Relaxed surfaces of AlGe2Si2As (P3m1)

Miller indices refer to the conventional cell with roughly a = 4.0 Å, c = 29.1 Å. A slab's termination, or an adsorbate's site, needn't be the most stable one. Unless it was free, the lattice is the bulk crystal's, which may come from another functional.

A (10-13) slab (24 Al, 24 As, 48 Ge and 48 Si atoms), relaxed in r2SCAN with the first 48 atoms held:
144
Lattice="7.9035 0 0 1.9759 30.8675 0 0 0 26.0952" pbc="T T F"
Ge 3.952 5.335 11.33
Ge 7.903 5.335 11.33
Ge 1.976 15.508 11.289
Ge 5.928 15.508 11.289
As 3.952 25.848 11.307
As 7.903 25.848 11.307
Si 1.976 9.469 11.579
Si 5.928 9.469 11.579
Al 3.952 19.693 11.556
Al 7.903 19.693 11.556
Si 1.976 30.165 11.62
Si 5.928 30.165 11.62
Ge 3.952 1.564 12.42
Ge 7.903 1.564 12.42
Ge 1.976 11.737 12.378
Ge 5.928 11.737 12.378
As 3.952 21.972 12.359
As 7.903 21.972 12.359
Si 3.952 15.866 12.625
Si 7.903 15.866 12.625
Si 1.976 5.699 12.668
Si 5.928 5.699 12.668
Al 1.976 26.312 12.68
Al 5.928 26.312 12.68
As 3.952 18.105 13.415
As 7.903 18.105 13.415
Ge 1.976 7.967 13.468
Ge 5.928 7.967 13.468
Ge 1.976 28.654 13.506
Ge 5.928 28.654 13.506
Si 3.952 12.102 13.717
Si 7.903 12.102 13.717
Al 1.976 22.431 13.731
Al 5.928 22.431 13.731
Si 1.976 1.928 13.758
Si 5.928 1.928 13.758
Ge 3.952 14.37 14.517
Ge 7.903 14.37 14.517
As 1.976 24.709 14.534
As 5.928 24.709 14.534
Ge 1.976 4.197 14.558
Ge 5.928 4.197 14.558
Si 3.952 8.331 14.806
Si 7.903 8.331 14.806
Al 1.976 18.555 14.783
Al 5.928 18.555 14.783
Si 3.952 29.026 14.847
Si 7.903 29.026 14.847
As 7.999 19.049 6.672
As 3.858 19.062 6.666
Ge 1.961 9.576 6.925
Ge 5.942 9.592 6.951
Ge 5.93 30.345 7.186
Ge 1.977 30.434 7.595
Si 3.087 14.663 7.715
Si 8.748 14.657 7.673
Al 5.929 19.672 7.759
As 1.977 27.278 7.75
As 5.927 27.411 7.847
Si 2.779 4.928 7.896
Si 5.131 4.928 7.9
Al 1.975 20.075 7.939
Ge 1.92 7.156 8.017
Ge 5.988 7.158 8.023
Ge 3.89 16.941 8.094
Ge 7.972 16.934 8.105
Si 3.938 10.371 8.189
Si 7.916 10.406 8.247
Al 1.979 25.005 8.303
Si 2.05 0.559 8.358
Si 5.857 0.557 8.362
As 5.927 23.194 8.905
Ge 3.912 12.749 9.045
Ge 7.941 12.772 9.045
As 1.974 22.744 8.991
Ge 2.04 2.903 9.157
Ge 5.868 2.901 9.165
Al 5.925 25.544 9.347
Al 3.897 27.594 9.319
Al 7.957 27.59 9.318
Si 3.951 6.747 9.423
Si 5.927 17.007 9.427
Si 7.908 6.909 9.48
Si 1.983 17.095 9.537
As 5.928 19.293 10.167
Ge 3.952 9.132 10.264
Ge 7.903 9.162 10.297
As 1.977 19.348 10.257
Ge 3.927 29.858 10.292
Ge 7.929 29.852 10.294
Si 5.928 13.221 10.385
Al 3.992 23.421 10.405
Al 7.861 23.423 10.405
Si 7.909 3.112 10.484
Si 1.972 13.197 10.472
Si 3.951 3.089 10.601
Ge 3.975 10.63 15.62
As 1.967 20.885 15.613
Ge 5.904 0.477 15.671
Ge 7.867 10.604 15.71
Ge 1.994 0.447 15.752
Si 3.944 4.5 15.819
Si 7.897 4.577 15.839
Si 1.966 14.629 15.801
As 5.916 20.852 15.772
Si 5.953 14.739 15.892
Al 7.906 25.035 15.889
Al 3.955 25.124 15.922
As 2.002 16.853 16.484
Ge 3.964 6.743 16.567
Ge 7.89 27.398 16.572
Ge 7.911 6.819 16.657
As 5.876 17.008 16.671
Ge 3.995 27.501 16.681
Si 2.007 10.938 17.033
Si 7.866 0.864 17.091
Si 5.86 10.88 17.127
Si 4.004 0.767 17.164
Al 3.839 20.885 17.202
Al 7.989 20.898 17.19
Ge 3.862 3.227 17.896
Ge 7.981 3.29 17.893
Ge 2.048 13.318 17.874
Ge 5.793 13.307 17.916
Al 7.988 17.05 17.945
Si 1.998 6.703 18.025
Si 5.898 6.861 17.984
As 3.936 23.711 18.007
As 7.851 23.676 18.002
Si 1.967 27.593 18.005
Al 3.829 16.937 18.093
Si 5.989 27.718 18.054
Ge 2.899 8.947 18.326
Si 7.866 14.44 18.315
Si 5.901 4.435 18.363
Al 1.921 25.082 18.382
Al 5.906 25.194 18.428
Ge 8.898 29.807 18.408
Ge 5.33 9.181 19.025
Si 3.909 14.427 19.046
As 3.233 19.287 19.038
As 8.595 19.296 19.031
Si 2.001 4.358 19.108
Ge 6.466 30.003 19.103

A (10-16) slab (24 Al, 24 As, 48 Ge and 48 Si atoms), relaxed in r2SCAN with the first 54 atoms held:
144
Lattice="7.9035 0 0 0 35.6235 0 0 0 25.0826" pbc="T T F"
Si 1.976 17.693 11.045
Si 5.928 17.693 11.045
Si 1.976 2 11.143
Si 5.928 2 11.143
Si 1.976 5.924 11.12
Si 5.928 5.924 11.12
Si 1.976 9.849 11.096
Si 5.928 9.849 11.096
Si 1.976 13.774 11.072
Si 5.928 13.774 11.072
Al 1.976 21.667 11.056
Al 5.928 21.667 11.056
Al 1.976 25.683 11.097
Al 5.928 25.683 11.097
Al 1.976 29.703 11.14
Al 5.928 29.703 11.14
Si 1.976 33.699 11.167
Si 5.928 33.699 11.167
As 1.976 19.634 12.414
As 5.928 19.634 12.414
As 1.976 23.641 12.449
As 5.928 23.641 12.449
Ge 1.976 3.965 12.529
Ge 5.928 3.965 12.529
Ge 1.976 7.89 12.506
Ge 5.928 7.89 12.506
Ge 1.976 11.814 12.482
Ge 5.928 11.814 12.482
Ge 1.976 15.739 12.459
Ge 5.928 15.739 12.459
As 1.976 27.657 12.489
As 5.928 27.657 12.489
Ge 1.976 0.041 12.553
Ge 5.928 0.041 12.553
Ge 1.976 31.733 12.572
Ge 5.928 31.733 12.572
Si 0 15.721 13.842
Si 3.952 15.721 13.842
Si 0 0.027 13.94
Si 3.952 0.027 13.94
Si 0 3.952 13.916
Si 3.952 3.952 13.916
Si 0 7.876 13.892
Si 3.952 7.876 13.892
Si 0 11.801 13.869
Si 3.952 11.801 13.869
Al 0 19.694 13.853
Al 3.952 19.694 13.853
Al 0 23.711 13.893
Al 3.952 23.711 13.893
Al 0 27.73 13.937
Al 3.952 27.73 13.937
Si 0 31.727 13.964
Si 3.952 31.727 13.964
Ge 1.97 0.472 6.81
Ge 5.916 0.45 6.809
Ge 5.881 2.828 7.474
Ge 1.974 2.851 7.481
Al 0.379 23.634 7.939
Si 4.637 19.733 8.229
Si 3.942 0.179 8.273
Si 7.898 0.179 8.268
Si 3.937 3.914 8.344
Si 7.87 3.869 8.293
Si 4.578 7.875 8.316
Si 4.598 11.786 8.289
Si 0.738 15.773 8.275
Al 2.876 23.626 8.666
Al 0.665 27.607 8.707
Al 3.176 27.64 8.687
Al 4.639 31.81 8.743
Al 7.192 31.813 8.749
Si 2.99 15.758 8.915
Si 6.908 19.691 8.902
Si 6.795 7.853 8.964
Si 6.827 11.873 8.951
Ge 0.029 13.875 9.641
Ge 0.031 17.669 9.632
Ge 3.967 17.817 9.637
As 3.993 21.662 9.575
As 7.886 21.709 9.581
As 7.851 25.527 9.587
As 4.019 25.596 9.576
As 3.965 29.668 9.649
Ge 3.984 5.948 9.689
Ge 7.896 5.851 9.68
Ge 4.013 9.841 9.663
Ge 7.894 9.852 9.653
Ge 3.969 13.7 9.662
As 7.889 29.68 9.659
Ge 0.057 33.878 9.728
Ge 3.891 33.877 9.728
Ge 0 1.958 9.832
Ge 3.951 1.962 9.835
Ge 3.967 9.84 15.202
Ge 0.032 13.713 15.249
As 3.942 17.587 15.235
As 7.899 17.705 15.225
Ge 0.009 1.987 15.268
Ge 3.965 5.864 15.319
Ge 0.029 5.956 15.301
Ge 3.902 13.838 15.286
As 7.893 21.61 15.267
As 3.949 21.74 15.277
As 0.005 25.731 15.311
Ge 3.942 33.691 15.305
Ge 7.866 33.703 15.269
Ge 3.952 1.957 15.403
Ge 7.901 9.834 15.355
As 3.948 25.65 15.473
Ge 0.088 29.874 15.519
Ge 3.859 29.872 15.498
Si 5.926 30.884 16.243
Si 5.974 13.859 16.634
Al 1.878 24.873 16.564
Al 6.026 24.871 16.55
Si 1.975 33.166 16.596
Si 5.923 33.305 16.613
Si 1.9 1.837 16.743
Si 1.947 5.681 16.749
Si 5.942 5.912 16.713
Si 5.861 9.665 16.715
Si 2.068 9.884 16.69
Si 1.934 13.745 16.723
Al 1.968 17.588 16.741
Al 5.923 17.587 16.737
Si 5.983 1.644 16.761
Al 1.973 21.463 16.772
Al 5.92 21.476 16.78
Si 1.961 30.664 16.93
Ge 6.86 3.762 17.499
Ge 2.917 7.757 17.517
Ge 4.986 11.782 17.46
Ge 1.083 35.216 17.496
As 1.275 15.586 18.122
As 6.61 15.593 18.15
As 5.21 19.525 18.144
Ge 2.577 11.809 18.164
As 2.689 19.524 18.15
Ge 6.513 35.225 18.236
Ge 1.392 3.76 18.28
Ge 5.372 7.787 18.289
As 1.26 23.39 18.317
As 6.636 23.403 18.319
